Relaxed structures from a DFT study of interstitial H in amorphous In-Ga oxide (In:Ga = 1:5)

They can include metastable forms and reference structures, such as a clean host or a free molecule. Learned potentials proposed many of the starting structures, and made any amorphous part.

A periodic cell (Ga60HIn12O108, charge +1), relaxed in r2SCAN:
181
Lattice="12.9808 0 0 0 12.9808 0 0 0 12.9808" pbc="T T T"
Ga 1.066 10.498 0.022
O 6.303 9.822 0.096
O 12.819 11.892 0.053
O 10.645 8.273 0.437
O 8.371 0.661 0.638
O 11.926 4.665 0.628
Ga 0.705 7.429 0.607
O 4.505 2.088 0.802
O 2.521 7.395 0.783
O 0.166 1.844 0.931
Ga 5.648 6.195 0.886
O 2.039 3.613 0.962
O 9.167 10.8 0.963
O 7.65 3.784 1.136
H 8.033 6.468 1.114
Ga 12.579 0.115 1.403
In 10.86 6.38 1.503
O 5.131 7.85 1.535
In 10.873 2.868 1.562
Ga 3.851 3.628 1.575
Ga 5.061 0.344 1.748
Ga 7.669 1.992 1.686
O 1.509 10.29 1.749
O 10.848 0.636 1.758
O 7.401 6.306 1.848
Ga 10.154 9.447 1.777
Ga 9.392 12.479 1.753
Ga 5.778 9.728 1.865
O 12.833 6.935 2.123
O 4.736 5.173 2.178
O 5.951 11.685 2.222
Ga 3.434 8.066 2.27
Ga 0.803 3.218 2.411
O 4.019 9.833 2.519
O 10.108 4.757 2.551
O 3.435 12.898 2.615
O 6.33 1.346 2.737
Ga 2.785 11.158 2.838
Ga 8.173 4.482 2.931
O 9.832 7.935 2.929
O 11.034 10.612 2.869
O 0.325 12.48 2.93
O 8.93 2.542 3.003
O 12.04 2.901 3.258
O 7.071 9.572 3.257
O 3.538 3.14 3.376
O 1.057 4.781 3.526
In 0.01 10.413 3.544
O 8.656 12.186 3.455
O 1.326 1.94 3.648
In 7.739 7.609 3.629
Ga 6.983 11.455 3.705
O 6.512 3.92 3.836
Ga 0.8 6.855 3.812
O 2.556 7.482 3.768
Ga 3.015 1.296 3.881
Ga 5.21 5.244 3.985
O 8.376 5.717 4.267
O 12.681 8.402 4.27
O 1.929 10.485 4.333
In 12.658 0.838 4.421
In 11.326 4.515 4.37
O 5.838 6.93 4.411
Ga 6.219 2.229 4.492
Ga 10.907 8.047 4.547
Ga 2.438 4.12 4.619
Ga 9.329 1.932 4.723
In 10.147 11.55 4.845
O 10.616 0.7 4.874
O 4.662 1.346 4.907
O 3.802 5.263 5.208
O 2.651 12.946 5.235
O 10.929 6.354 5.295
O 10.016 9.43 5.326
O 12.227 11.6 5.267
O 6.246 12.023 5.335
O 7.695 1.558 5.436
O 9.769 3.592 5.559
O 1.071 6.229 5.636
Ga 4.468 12.559 5.702
O 8.039 7.717 5.916
In 2.962 7.151 5.99
O 2.401 2.921 6.066
Ga 2.213 10.437 6.127
O 12.279 3.972 6.246
In 8.925 5.724 6.237
Ga 6.234 7.225 6.219
O 3.996 10.803 6.292
O 0.295 1.112 6.387
O 5.875 3.011 6.492
Ga 8.608 9.39 6.563
O 8.869 11.335 6.61
O 1.65 8.775 6.712
Ga 4.095 2.547 6.754
O 4.715 8.037 6.796
Ga 1.979 0.435 6.928
Ga 0.016 5.556 6.96
O 6.8 9.765 7.008
O 6.848 5.705 7.094
Ga 7.053 11.682 7.052
Ga 12.578 11.681 7.051
O 4.056 0.683 7.323
Ga 7.505 1.977 7.272
Ga 10.617 3.398 7.297
O 1.414 11.659 7.311
Ga 0.585 2.721 7.351
O 9.413 1.952 7.638
Ga 4.944 9.769 7.573
O 12.07 9.954 7.681
Ga 0.172 8.497 7.813
O 10.045 5.092 7.933
O 7.054 0.35 8.039
Ga 5.892 4.417 7.994
O 12.195 6.863 7.989
O 1.01 4.414 8.105
O 2.74 6.579 8.147
O 4.088 3.834 8.169
O 11.419 12.508 8.189
O 9.288 9.066 8.301
O 1.782 1.607 8.443
O 11.94 2.586 8.389
O 5.581 11.367 8.408
O 7.12 3.171 8.677
Ga 10.213 0.775 8.816
Ga 2.651 4.845 8.758
In 10.423 10.738 8.78
O 3.518 9.512 8.893
Ga 4.613 12.837 8.89
Ga 10.853 6.152 9.334
Ga 2.739 7.917 9.373
O 0.923 8.48 9.546
O 9.138 12.303 9.495
Ga 8.257 8.449 9.634
O 2.969 12.382 9.62
O 5.714 5.292 9.745
O 6.548 7.958 9.87
Ga 7.313 12.929 9.909
Ga 1.757 0.727 10.073
O 8.963 6.716 10.092
Ga 11.922 2.851 10.205
O 5.448 0.538 10.336
Ga 3.022 10.668 10.288
O 10.493 1.742 10.387
O 11.48 4.75 10.437
Ga 7.031 2.927 10.47
O 0.043 0.573 10.611
O 2.828 4.867 10.595
Ga 7.152 6.13 10.589
O 11.588 10.506 10.629
O 11.373 7.519 10.66
Ga 12.649 8.921 10.845
O 7.9 1.407 10.947
Ga 4.586 4.562 11.02
O 3.49 7.595 11.04
O 7.828 4.421 11.171
O 8.949 9.092 11.229
O 7.241 11.558 11.152
O 5.354 2.94 11.262
O 4.49 10.36 11.317
O 1.509 10.705 11.262
Ga 12.1 12.188 11.343
O 0.336 3.25 11.376
O 2.648 1.505 11.581
In 5.399 8.475 11.607
Ga 9.89 7.579 11.823
Ga 9.464 1.256 11.946
Ga 4.543 1.388 11.949
Ga 12.601 4.892 11.942
In 9.083 11.009 11.885
O 10.384 12.615 12.024
O 0.87 6.226 12.139
Ga 2.757 6.26 12.124
O 6.457 6.739 12.242
Ga 5.756 11.359 12.193
Ga 1.409 2.414 12.633
O 0.169 8.898 12.632
O 9.894 2.891 12.732
Ga 8.767 4.357 12.708
O 4.253 5.263 12.722
O 9.396 6.073 12.897
O 4.985 12.814 12.922

A periodic cell (Ga60HIn12O108, charge +1), relaxed in HSE06:
181
Lattice="12.9808 0 0 0 12.9808 0 0 0 12.9808" pbc="T T T"
Ga 1.052 10.491 0.029
O 6.279 9.821 0.096
O 12.818 11.895 0.054
O 10.646 8.262 0.454
O 8.371 0.662 0.644
O 11.895 4.678 0.602
Ga 0.705 7.415 0.61
O 4.506 2.082 0.798
O 2.519 7.408 0.777
O 0.167 1.841 0.935
Ga 5.641 6.2 0.888
O 2.041 3.593 0.971
O 9.179 10.8 0.978
O 7.667 3.782 1.147
H 8.028 6.466 1.117
Ga 12.573 0.118 1.405
In 10.855 6.375 1.505
In 10.889 2.878 1.554
Ga 3.85 3.61 1.58
O 5.125 7.844 1.556
Ga 5.059 0.338 1.749
O 10.841 0.643 1.732
Ga 7.679 1.994 1.694
O 7.397 6.308 1.846
Ga 10.158 9.442 1.787
O 1.494 10.316 1.755
Ga 9.389 12.485 1.761
Ga 5.769 9.724 1.869
O 12.834 6.901 2.117
O 4.747 5.149 2.166
O 5.944 11.68 2.228
Ga 3.426 8.07 2.266
Ga 0.821 3.216 2.433
O 4.005 9.836 2.499
O 10.11 4.757 2.552
O 3.439 12.897 2.628
O 6.329 1.35 2.728
Ga 2.781 11.16 2.837
Ga 8.177 4.474 2.938
O 9.82 7.939 2.933
O 11.035 10.598 2.881
O 0.286 12.485 2.942
O 8.93 2.544 3.013
O 12.047 2.931 3.246
O 7.06 9.563 3.256
O 3.534 3.124 3.373
O 1.091 4.777 3.532
O 8.654 12.166 3.452
O 1.321 1.921 3.648
In 7.737 7.603 3.624
In 0.005 10.421 3.553
Ga 6.978 11.445 3.706
O 6.512 3.914 3.842
Ga 0.801 6.855 3.806
O 2.55 7.492 3.763
Ga 3.015 1.294 3.894
Ga 5.22 5.244 3.973
O 12.671 8.401 4.234
O 8.377 5.715 4.268
O 1.919 10.508 4.334
In 12.652 0.838 4.428
In 11.301 4.51 4.376
O 5.856 6.919 4.407
Ga 6.226 2.22 4.489
Ga 10.905 8.05 4.542
Ga 2.463 4.119 4.618
Ga 9.33 1.928 4.728
O 10.615 0.693 4.846
In 10.142 11.541 4.84
O 4.669 1.347 4.913
O 3.806 5.281 5.187
O 2.658 12.955 5.248
O 10.92 6.353 5.277
O 10.023 9.425 5.338
O 12.211 11.594 5.278
O 6.231 12.014 5.33
O 7.699 1.559 5.44
O 9.771 3.584 5.563
O 1.064 6.253 5.631
Ga 4.466 12.567 5.716
O 8.036 7.723 5.916
In 2.957 7.158 5.981
O 2.429 2.919 6.057
Ga 2.207 10.446 6.125
O 12.266 3.988 6.247
In 8.922 5.741 6.232
Ga 6.233 7.225 6.213
O 3.986 10.808 6.289
O 0.297 1.143 6.375
O 5.889 3.002 6.506
Ga 8.606 9.398 6.566
O 8.84 11.333 6.562
O 1.645 8.783 6.709
Ga 4.11 2.544 6.757
O 4.711 8.042 6.77
Ga 1.964 0.445 6.923
Ga 0.021 5.56 6.949
O 6.794 9.764 7.014
Ga 7.045 11.68 7.042
O 6.849 5.708 7.086
Ga 12.562 11.653 7.058
O 4.057 0.689 7.333
Ga 7.505 1.973 7.278
Ga 10.611 3.412 7.302
O 1.397 11.671 7.294
Ga 0.578 2.73 7.358
O 9.418 1.959 7.647
Ga 4.939 9.773 7.556
O 12.069 9.943 7.704
Ga 0.178 8.492 7.818
O 10.039 5.11 7.922
O 7.063 0.344 8.04
Ga 5.91 4.416 7.995
O 12.203 6.858 7.988
O 1.034 4.42 8.075
O 2.75 6.589 8.135
O 4.103 3.85 8.154
O 11.402 12.495 8.18
O 9.272 9.104 8.312
O 1.771 1.601 8.442
O 11.941 2.617 8.392
O 5.57 11.376 8.385
O 7.126 3.168 8.685
Ga 2.667 4.856 8.74
Ga 10.2 0.764 8.815
In 10.441 10.731 8.823
O 3.521 9.514 8.888
Ga 4.61 12.836 8.893
Ga 10.86 6.155 9.332
Ga 2.747 7.92 9.365
O 0.93 8.466 9.546
O 9.132 12.296 9.481
Ga 8.275 8.449 9.648
O 2.968 12.38 9.627
O 5.735 5.284 9.752
O 6.573 7.956 9.892
Ga 7.316 12.933 9.911
Ga 1.755 0.724 10.073
O 8.973 6.721 10.103
Ga 11.909 2.859 10.205
O 5.448 0.533 10.337
Ga 3.028 10.665 10.287
O 10.506 1.724 10.388
O 11.488 4.755 10.43
Ga 7.03 2.933 10.477
O 0.05 0.546 10.611
O 2.842 4.885 10.574
Ga 7.158 6.133 10.606
O 11.626 10.502 10.624
O 11.38 7.52 10.661
Ga 12.668 8.915 10.85
O 7.907 1.413 10.939
Ga 4.59 4.566 11.016
O 3.498 7.604 11.031
O 7.825 4.421 11.191
O 8.982 9.104 11.229
O 7.238 11.573 11.168
O 5.347 2.937 11.255
O 4.511 10.356 11.289
O 1.534 10.665 11.282
O 0.321 3.242 11.384
Ga 12.091 12.183 11.352
O 2.64 1.507 11.582
In 5.403 8.476 11.595
Ga 9.905 7.58 11.831
Ga 9.464 1.25 11.946
Ga 12.605 4.892 11.935
In 9.047 11.004 11.921
Ga 4.536 1.387 11.95
O 10.362 12.593 12.004
O 0.881 6.213 12.147
Ga 2.764 6.274 12.114
O 6.444 6.748 12.246
Ga 5.744 11.36 12.191
Ga 1.401 2.409 12.638
O 0.165 8.887 12.64
O 9.887 2.881 12.742
Ga 8.775 4.358 12.719
O 4.25 5.278 12.709
O 9.39 6.079 12.901
O 4.977 12.812 12.923

A periodic cell (Ga60In12O108), relaxed in r2SCAN:
180
Lattice="12.9808 0 0 0 12.9808 0 0 0 12.9808" pbc="T T T"
Ga 1.057 10.489 0.038
O 6.39 9.878 0.095
O 12.804 11.878 0.072
O 10.603 8.305 0.465
O 8.364 0.674 0.634
Ga 0.705 7.407 0.619
O 4.504 2.119 0.77
O 12.039 4.574 0.762
O 2.521 7.368 0.792
O 0.183 1.823 0.924
O 2.016 3.639 0.918
Ga 5.894 6.222 1.028
O 9.151 10.82 1.035
O 7.641 3.805 1.089
Ga 12.595 0.119 1.415
O 5.164 7.906 1.407
Ga 3.86 3.736 1.45
In 10.82 6.405 1.516
In 10.828 2.856 1.59
Ga 5.069 0.385 1.733
O 10.858 0.637 1.746
Ga 7.676 2.037 1.674
Ga 10.162 9.466 1.823
O 1.524 10.333 1.76
Ga 9.381 12.519 1.78
Ga 5.823 9.77 1.862
O 7.468 6.266 2.003
O 12.8 6.956 2.126
O 4.735 5.269 2.169
Ga 3.483 8.046 2.238
O 5.96 11.718 2.232
Ga 0.749 3.319 2.347
O 10.059 4.776 2.525
O 4.049 9.83 2.492
O 3.451 12.918 2.606
O 6.332 1.388 2.72
Ga 2.828 11.164 2.836
Ga 8.109 4.662 2.87
O 11.053 10.645 2.89
O 8.967 2.515 2.963
O 9.882 7.961 2.986
O 0.327 12.522 2.962
O 12.023 2.951 3.277
O 3.579 3.182 3.289
O 7.09 9.592 3.273
O 1.104 4.844 3.478
O 8.656 12.225 3.478
O 1.335 2.036 3.6
In 7.773 7.597 3.631
In 0.034 10.45 3.567
O 2.585 7.503 3.746
Ga 6.99 11.477 3.719
Ga 3.018 1.356 3.826
O 6.529 3.97 3.82
Ga 0.822 6.862 3.792
Ga 5.214 5.282 3.972
O 12.721 8.432 4.266
O 1.968 10.51 4.335
In 12.664 0.937 4.398
In 11.198 4.545 4.367
O 8.478 5.724 4.357
O 5.852 6.959 4.436
Ga 6.226 2.277 4.466
Ga 2.463 4.115 4.547
Ga 10.956 8.07 4.593
Ga 9.319 1.929 4.691
In 10.168 11.57 4.844
O 10.63 0.718 4.868
O 4.657 1.408 4.896
O 2.643 0.022 5.199
O 3.803 5.272 5.188
O 12.239 11.599 5.289
O 6.209 12.05 5.324
O 7.685 1.567 5.414
O 11.006 6.378 5.358
O 10.071 9.451 5.385
O 9.738 3.568 5.582
O 1.07 6.271 5.623
Ga 4.445 12.606 5.682
O 8.049 7.759 5.944
O 2.417 2.942 6.024
In 2.97 7.157 5.982
Ga 2.215 10.455 6.134
O 12.249 3.98 6.218
Ga 6.239 7.278 6.232
In 8.917 5.771 6.324
O 3.986 10.854 6.321
O 0.289 1.171 6.363
O 5.895 3.053 6.478
O 8.812 11.37 6.529
Ga 8.61 9.438 6.567
Ga 4.109 2.575 6.707
O 1.666 8.794 6.721
O 4.706 8.076 6.789
Ga 1.96 0.477 6.892
Ga 12.941 5.586 6.891
O 6.782 9.789 7.011
Ga 7.026 11.709 7.036
O 6.838 5.764 7.14
Ga 12.57 11.65 7.07
O 4.045 0.711 7.311
Ga 7.505 2.003 7.25
Ga 0.575 2.762 7.339
Ga 10.613 3.394 7.29
O 1.411 11.698 7.294
O 9.408 1.952 7.649
Ga 4.935 9.796 7.584
O 12.098 9.94 7.743
Ga 0.21 8.484 7.841
O 7.027 0.381 8.016
Ga 5.888 4.441 8
O 1.005 4.455 8.045
O 10.064 5.094 7.961
O 12.207 6.868 8.001
O 4.089 3.843 8.142
O 2.788 6.591 8.141
O 11.411 12.492 8.195
O 9.246 9.132 8.322
O 1.765 1.617 8.434
O 11.942 2.615 8.391
O 5.576 11.388 8.425
O 7.135 3.199 8.662
Ga 2.644 4.851 8.724
Ga 10.195 0.76 8.811
O 3.55 9.501 8.935
In 10.454 10.72 8.872
Ga 4.586 12.853 8.876
Ga 10.88 6.167 9.362
Ga 2.799 7.886 9.41
O 9.11 12.304 9.449
O 0.978 8.445 9.563
O 2.959 12.364 9.631
Ga 8.236 8.479 9.659
O 5.709 5.295 9.758
Ga 7.3 12.938 9.88
O 6.541 7.978 9.976
Ga 1.745 0.726 10.059
O 8.963 6.751 10.073
Ga 11.9 2.876 10.204
O 5.43 0.521 10.333
Ga 3.026 10.654 10.316
O 10.505 1.721 10.385
Ga 7.056 2.95 10.457
O 11.484 4.762 10.48
O 0.047 0.543 10.624
O 2.817 4.855 10.556
Ga 7.153 6.138 10.596
O 11.402 7.568 10.634
O 11.646 10.505 10.647
O 7.9 1.41 10.926
Ga 12.718 8.938 10.853
Ga 4.571 4.547 11.022
O 7.865 4.437 11.15
O 3.509 7.532 11.088
O 7.207 11.558 11.114
O 5.369 2.93 11.215
O 9.001 9.129 11.219
O 1.494 10.639 11.267
O 0.319 3.23 11.378
O 4.431 10.311 11.428
Ga 12.075 12.189 11.37
O 2.649 1.503 11.561
Ga 9.938 7.608 11.815
In 5.379 8.426 11.761
Ga 9.458 1.26 11.942
Ga 4.547 1.401 11.935
Ga 12.579 4.843 12.024
In 8.976 11.005 11.982
O 10.336 12.584 12.004
O 0.85 6.193 12.165
Ga 2.744 6.186 12.158
Ga 5.731 11.366 12.169
O 6.427 6.647 12.267
Ga 1.41 2.399 12.626
O 9.9 2.895 12.725
Ga 8.79 4.397 12.702
O 9.674 5.991 12.746
O 0.162 8.885 12.663
O 4.171 5.107 12.754
O 4.989 12.827 12.916

A periodic cell (Ga60HIn12O108, charge -1), relaxed in r2SCAN:
181
Lattice="12.9808 0 0 0 12.9808 0 0 0 12.9808" pbc="T T T"
H 9.156 5.767 0.139
O 6.449 9.879 0.099
Ga 0.945 10.342 0.092
O 12.826 11.83 0.075
Ga 0.44 7.243 0.465
O 9.966 8.339 0.465
O 8.377 0.693 0.666
O 2.326 7.446 0.715
O 4.575 2.096 0.777
O 0.426 1.665 0.937
O 2.114 3.642 0.863
O 12.325 4.144 0.943
Ga 5.783 6.174 0.992
O 7.506 3.727 1.138
O 9.038 10.912 1.094
O 5.05 7.898 1.278
Ga 12.678 0.074 1.429
Ga 3.87 3.657 1.509
In 10.779 2.815 1.644
In 10.629 6.539 1.569
Ga 5.037 0.365 1.73
O 10.924 0.63 1.732
Ga 7.614 1.986 1.728
Ga 5.784 9.752 1.839
O 1.447 10.298 1.803
Ga 9.41 12.572 1.822
Ga 9.979 9.525 1.875
O 7.345 6.23 2.031
O 12.693 6.908 2.118
Ga 3.346 8.079 2.118
Ga 0.661 3.389 2.182
O 4.66 5.236 2.185
O 5.922 11.694 2.217
O 3.993 9.834 2.41
O 10.037 4.79 2.475
O 3.413 12.905 2.599
O 6.303 1.308 2.788
Ga 2.776 11.156 2.832
Ga 8.042 4.635 2.871
O 11.009 10.658 2.865
O 8.938 2.511 2.984
O 9.813 7.999 3.032
O 0.325 12.519 3.032
O 7.053 9.572 3.245
O 3.622 3.117 3.319
O 11.942 2.881 3.366
O 1.065 4.834 3.426
O 8.638 12.239 3.497
O 1.331 2.152 3.6
In 7.693 7.563 3.639
In 12.97 10.438 3.597
Ga 0.796 6.837 3.714
O 2.554 7.497 3.672
Ga 6.97 11.483 3.697
Ga 2.971 1.332 3.824
O 6.485 3.934 3.836
Ga 5.153 5.232 3.974
O 8.447 5.696 4.338
O 12.697 8.419 4.252
O 1.952 10.484 4.333
In 12.648 1.017 4.384
In 11.206 4.551 4.351
Ga 6.204 2.25 4.515
Ga 2.376 4.013 4.495
O 5.788 6.909 4.457
Ga 10.941 8.078 4.614
Ga 9.331 1.945 4.719
O 10.62 0.709 4.88
O 4.625 1.388 4.937
In 10.147 11.583 4.875
O 3.725 5.204 5.156
O 2.615 12.978 5.189
O 10.946 6.375 5.328
O 12.203 11.532 5.323
O 6.183 12.04 5.306
O 7.698 1.556 5.426
O 10.054 9.457 5.386
O 9.74 3.588 5.607
O 1.072 6.264 5.56
Ga 4.422 12.59 5.689
In 2.984 7.119 5.902
O 8.016 7.756 5.901
O 2.402 2.906 6.048
Ga 2.209 10.426 6.124
O 12.263 3.966 6.212
Ga 6.227 7.247 6.237
In 8.934 5.776 6.301
O 3.974 10.84 6.317
O 0.271 1.153 6.356
O 5.903 3.02 6.484
O 8.768 11.363 6.498
Ga 8.593 9.431 6.564
Ga 4.107 2.542 6.71
O 1.702 8.75 6.681
O 4.697 8.063 6.768
Ga 1.921 0.428 6.883
Ga 0.073 5.516 6.863
O 6.765 9.788 6.994
Ga 7.008 11.711 7.021
O 6.857 5.745 7.133
Ga 12.53 11.546 7.103
O 4.013 0.668 7.328
Ga 7.532 1.99 7.258
Ga 0.589 2.723 7.343
Ga 10.622 3.416 7.319
O 1.386 11.649 7.291
Ga 4.946 9.786 7.562
O 9.436 1.941 7.662
Ga 0.257 8.425 7.81
O 12.103 9.847 7.781
O 12.303 6.799 7.924
O 7.03 0.375 8.008
O 1.06 4.405 8.05
Ga 5.921 4.428 8.016
O 10.069 5.137 7.977
O 2.871 6.515 8.087
O 4.14 3.795 8.16
O 11.38 12.398 8.221
O 9.262 9.046 8.263
O 1.759 1.556 8.434
O 11.958 2.614 8.39
O 5.57 11.388 8.418
O 7.173 3.191 8.662
Ga 2.696 4.801 8.739
Ga 10.198 0.703 8.811
O 3.632 9.46 8.939
Ga 4.553 12.819 8.898
In 10.465 10.594 9.034
Ga 11.055 6.183 9.317
Ga 2.916 7.81 9.352
O 9.095 12.277 9.45
O 1.125 8.384 9.473
Ga 8.375 8.481 9.733
O 2.945 12.285 9.702
O 5.818 5.322 9.77
Ga 7.307 12.93 9.865
Ga 1.773 0.714 10.074
O 6.684 7.992 10.053
Ga 11.911 2.895 10.203
O 5.424 0.554 10.308
O 11.541 7.814 10.277
Ga 3.056 10.556 10.339
O 10.539 1.687 10.385
O 11.492 4.756 10.439
O 9.121 6.826 10.392
Ga 7.091 2.948 10.457
O 2.904 4.82 10.556
O 11.906 10.624 10.566
O 0.097 0.571 10.691
Ga 7.266 6.149 10.684
Ga 12.967 9.078 10.752
O 7.906 1.393 10.933
O 9.419 9.437 10.931
Ga 4.654 4.603 11.028
O 3.589 7.49 11.053
O 7.159 11.559 11.106
O 7.936 4.41 11.153
O 5.423 2.965 11.252
O 1.556 10.306 11.336
O 0.271 3.247 11.415
Ga 12.066 12.252 11.407
O 2.704 1.544 11.512
O 4.442 10.256 11.474
Ga 10.37 7.763 11.721
In 5.418 8.385 11.804
Ga 9.476 1.271 11.937
Ga 4.579 1.417 11.916
O 10.317 12.574 12.029
Ga 12.461 4.86 12.146
O 0.944 6.036 12.117
In 8.879 11.026 12.058
Ga 2.77 6.21 12.185
Ga 5.711 11.349 12.187
O 6.53 6.657 12.316
Ga 1.44 2.42 12.581
O 11.446 6.421 12.641
O 4.29 5.234 12.742
O 12.886 8.842 12.651
O 9.877 2.906 12.75
Ga 8.686 4.342 12.806
O 4.961 12.815 12.902

A periodic cell (Ga60HIn12O108, charge -1), relaxed in HSE06:
181
Lattice="12.9808 0 0 0 12.9808 0 0 0 12.9808" pbc="T T T"
H 9.139 5.783 0.149
O 6.385 9.859 0.114
Ga 0.942 10.345 0.081
O 12.829 11.835 0.066
Ga 0.454 7.245 0.467
O 9.998 8.319 0.462
O 8.391 0.7 0.674
O 2.33 7.463 0.715
O 4.58 2.087 0.776
O 0.43 1.645 0.936
O 2.121 3.615 0.868
O 12.337 4.119 0.948
Ga 5.778 6.192 1.009
O 9.063 10.909 1.051
O 7.526 3.717 1.164
Ga 12.671 0.068 1.43
O 5.046 7.887 1.36
Ga 3.872 3.636 1.513
In 10.642 6.536 1.569
Ga 5.037 0.359 1.738
O 10.92 0.629 1.732
Ga 7.635 1.98 1.748
In 10.789 2.811 1.656
O 1.424 10.331 1.794
Ga 9.413 12.559 1.814
Ga 9.979 9.518 1.855
Ga 5.759 9.738 1.86
O 7.343 6.225 2.043
O 12.698 6.894 2.107
Ga 3.336 8.089 2.13
Ga 0.674 3.394 2.19
O 4.684 5.2 2.174
O 5.911 11.686 2.232
O 3.964 9.848 2.4
O 10.041 4.795 2.47
O 3.411 12.912 2.608
O 6.309 1.308 2.786
Ga 2.757 11.17 2.824
Ga 8.04 4.636 2.878
O 11.002 10.64 2.857
O 8.954 2.507 3.001
O 9.804 7.997 3.018
O 0.284 12.525 3.047
O 3.62 3.108 3.319
O 7.037 9.56 3.253
O 11.935 2.902 3.381
O 1.096 4.837 3.419
O 8.639 12.202 3.482
O 1.325 2.144 3.586
In 7.697 7.557 3.64
In 12.953 10.444 3.599
Ga 0.794 6.838 3.707
O 2.542 7.51 3.676
Ga 6.966 11.466 3.701
Ga 2.967 1.338 3.834
O 6.494 3.928 3.855
Ga 5.164 5.228 3.965
O 12.68 8.418 4.221
O 8.463 5.692 4.344
O 1.929 10.51 4.325
In 12.634 1.043 4.372
In 11.158 4.551 4.359
Ga 6.216 2.239 4.52
Ga 2.398 4.024 4.488
O 5.812 6.891 4.457
Ga 10.93 8.08 4.598
Ga 9.335 1.936 4.733
O 10.618 0.695 4.87
O 4.636 1.388 4.939
In 10.135 11.57 4.873
O 3.73 5.226 5.136
O 2.628 0.007 5.197
O 10.938 6.379 5.316
O 12.172 11.494 5.333
O 6.181 12.033 5.309
O 7.705 1.551 5.438
O 10.035 9.445 5.38
O 1.074 6.279 5.547
O 9.734 3.578 5.624
Ga 4.427 12.598 5.699
In 2.978 7.129 5.892
O 8.013 7.748 5.911
O 2.427 2.904 6.024
Ga 2.201 10.44 6.109
O 12.248 3.977 6.208
Ga 6.224 7.236 6.235
O 0.272 1.175 6.332
In 8.931 5.789 6.307
O 3.964 10.844 6.306
O 5.919 3.003 6.503
O 8.761 11.351 6.493
Ga 8.586 9.425 6.572
Ga 4.12 2.538 6.706
O 4.694 8.063 6.742
O 1.698 8.764 6.668
Ga 0.084 5.513 6.836
Ga 1.908 0.434 6.869
O 6.759 9.783 6.991
Ga 7.007 11.703 7.02
O 6.859 5.74 7.134
Ga 12.513 11.531 7.103
O 4.026 0.675 7.333
Ga 7.534 1.979 7.273
Ga 0.585 2.728 7.335
Ga 10.621 3.424 7.327
O 1.365 11.659 7.268
Ga 4.936 9.787 7.542
O 9.441 1.943 7.678
Ga 0.27 8.431 7.804
O 12.102 9.84 7.797
O 12.339 6.795 7.912
O 7.055 0.359 8.026
O 1.084 4.407 8.009
Ga 5.937 4.423 8.025
O 10.084 5.158 7.972
O 4.15 3.816 8.135
O 2.866 6.535 8.077
O 11.358 12.386 8.213
O 9.241 9.062 8.28
O 1.756 1.554 8.415
O 11.968 2.638 8.389
O 5.563 11.389 8.394
O 7.175 3.184 8.678
Ga 2.708 4.817 8.714
Ga 10.191 0.697 8.823
O 3.622 9.464 8.926
Ga 4.563 12.818 8.895
In 10.464 10.587 9.037
Ga 11.126 6.172 9.295
Ga 2.909 7.82 9.349
O 1.116 8.386 9.474
O 9.104 12.271 9.485
O 2.948 12.291 9.687
O 5.826 5.314 9.785
Ga 8.373 8.484 9.757
Ga 7.309 12.934 9.888
Ga 1.782 0.72 10.06
O 6.678 8.002 10.062
Ga 11.921 2.897 10.201
O 5.429 0.54 10.313
O 11.529 7.793 10.276
Ga 3.054 10.566 10.327
O 10.545 1.7 10.38
O 11.526 4.758 10.429
O 9.078 6.837 10.447
Ga 7.08 2.956 10.473
O 2.906 4.846 10.525
O 11.902 10.624 10.566
O 0.106 0.559 10.661
Ga 7.249 6.157 10.719
Ga 12.954 9.076 10.748
O 7.915 1.406 10.938
O 9.425 9.442 10.935
Ga 4.64 4.6 11.025
O 3.58 7.511 11.049
O 7.174 11.576 11.145
O 5.398 2.955 11.236
O 7.902 4.413 11.197
O 1.56 10.312 11.331
O 0.268 3.234 11.427
O 4.461 10.276 11.429
Ga 12.084 12.255 11.399
O 2.7 1.537 11.51
Ga 10.355 7.72 11.72
In 5.411 8.406 11.771
Ga 9.486 1.29 11.939
Ga 4.573 1.408 11.922
In 8.931 11.064 12.018
O 10.343 12.604 12.024
O 0.954 6.025 12.139
Ga 12.475 4.85 12.158
Ga 2.776 6.229 12.183
Ga 5.713 11.347 12.203
O 6.49 6.687 12.331
Ga 1.436 2.404 12.589
O 11.441 6.391 12.64
O 12.903 8.834 12.638
O 4.273 5.241 12.729
O 9.883 2.914 12.768
Ga 8.689 4.342 12.83
O 4.958 12.81 12.911
